Relaxed crystal structures

Lu2SiI2 (R-3m), relaxed in rev-vdW-DF2:
{"group": "R-3m", "cell": {"a": 4.1, "c": 31.155}, "sites": [["Lu", "6c", 0, 0, 0.3813], ["Si", "3a", 0, 0, 0], ["I", "6c", 0, 0, 0.2217]]}

La2GeI2 (R-3m), relaxed in rev-vdW-DF2:
{"group": "R-3m", "cell": {"a": 4.45, "c": 32.408}, "sites": [["La", "6c", 0, 0, 0.3853], ["Ge", "3a", 0, 0, 0], ["I", "6c", 0, 0, 0.218]]}

BaSn2As2 (R-3m), relaxed in rev-vdW-DF2:
{"group": "R-3m", "cell": {"a": 4.319, "c": 27.65}, "sites": [["Ba", "3a", 0, 0, 0], ["As", "6c", 0, 0, 0.4093], ["Sn", "6c", 0, 0, 0.2087]]}

SrSn2As2 (R-3m), relaxed in rev-vdW-DF2:
{"group": "R-3m", "cell": {"a": 4.252, "c": 26.906}, "sites": [["Sr", "3a", 0, 0, 0], ["As", "6c", 0, 0, 0.4057], ["Sn", "6c", 0, 0, 0.2099]]}

CaSn2As2 (R-3m), relaxed in rev-vdW-DF2:
{"group": "R-3m", "cell": {"a": 4.18, "c": 26.235}, "sites": [["Ca", "3a", 0, 0, 0], ["As", "6c", 0, 0, 0.4016], ["Sn", "6c", 0, 0, 0.2113]]}

SrPb2As2 (R-3m), relaxed in rev-vdW-DF2:
{"group": "R-3m", "cell": {"a": 4.327, "c": 28.149}, "sites": [["Sr", "3a", 0, 0, 0], ["As", "6c", 0, 0, 0.4006], ["Pb", "6c", 0, 0, 0.2147]]}

BaPb2As2 (R-3m), relaxed in rev-vdW-DF2:
{"group": "R-3m", "cell": {"a": 4.402, "c": 28.731}, "sites": [["Ba", "3a", 0, 0, 0], ["As", "6c", 0, 0, 0.4046], ["Pb", "6c", 0, 0, 0.2131]]}

CaPb2As2 (R-3m), relaxed in rev-vdW-DF2:
{"group": "R-3m", "cell": {"a": 4.247, "c": 27.661}, "sites": [["Ca", "3a", 0, 0, 0], ["As", "6c", 0, 0, 0.3961], ["Pb", "6c", 0, 0, 0.2167]]}

Pb3As2 (R-3m), relaxed in rev-vdW-DF2:
{"group": "R-3m", "cell": {"a": 4.318, "c": 27.219}, "sites": [["Pb", "3a", 0, 0, 0], ["As", "6c", 0, 0, 0.3994], ["Pb", "6c", 0, 0, 0.2137]]}

CaGa2As2 (R-3m), relaxed in rev-vdW-DF2:
{"group": "R-3m", "cell": {"a": 4.014, "c": 24.886}, "sites": [["Ca", "3a", 0, 0, 0], ["As", "6c", 0, 0, 0.2575], ["Ga", "6c", 0, 0, 0.4508]]}

CaIn2As2 (R-3m), relaxed in rev-vdW-DF2:
{"group": "R-3m", "cell": {"a": 4.197, "c": 26.499}, "sites": [["Ca", "3a", 0, 0, 0], ["As", "6c", 0, 0, 0.2659], ["In", "6c", 0, 0, 0.4472]]}
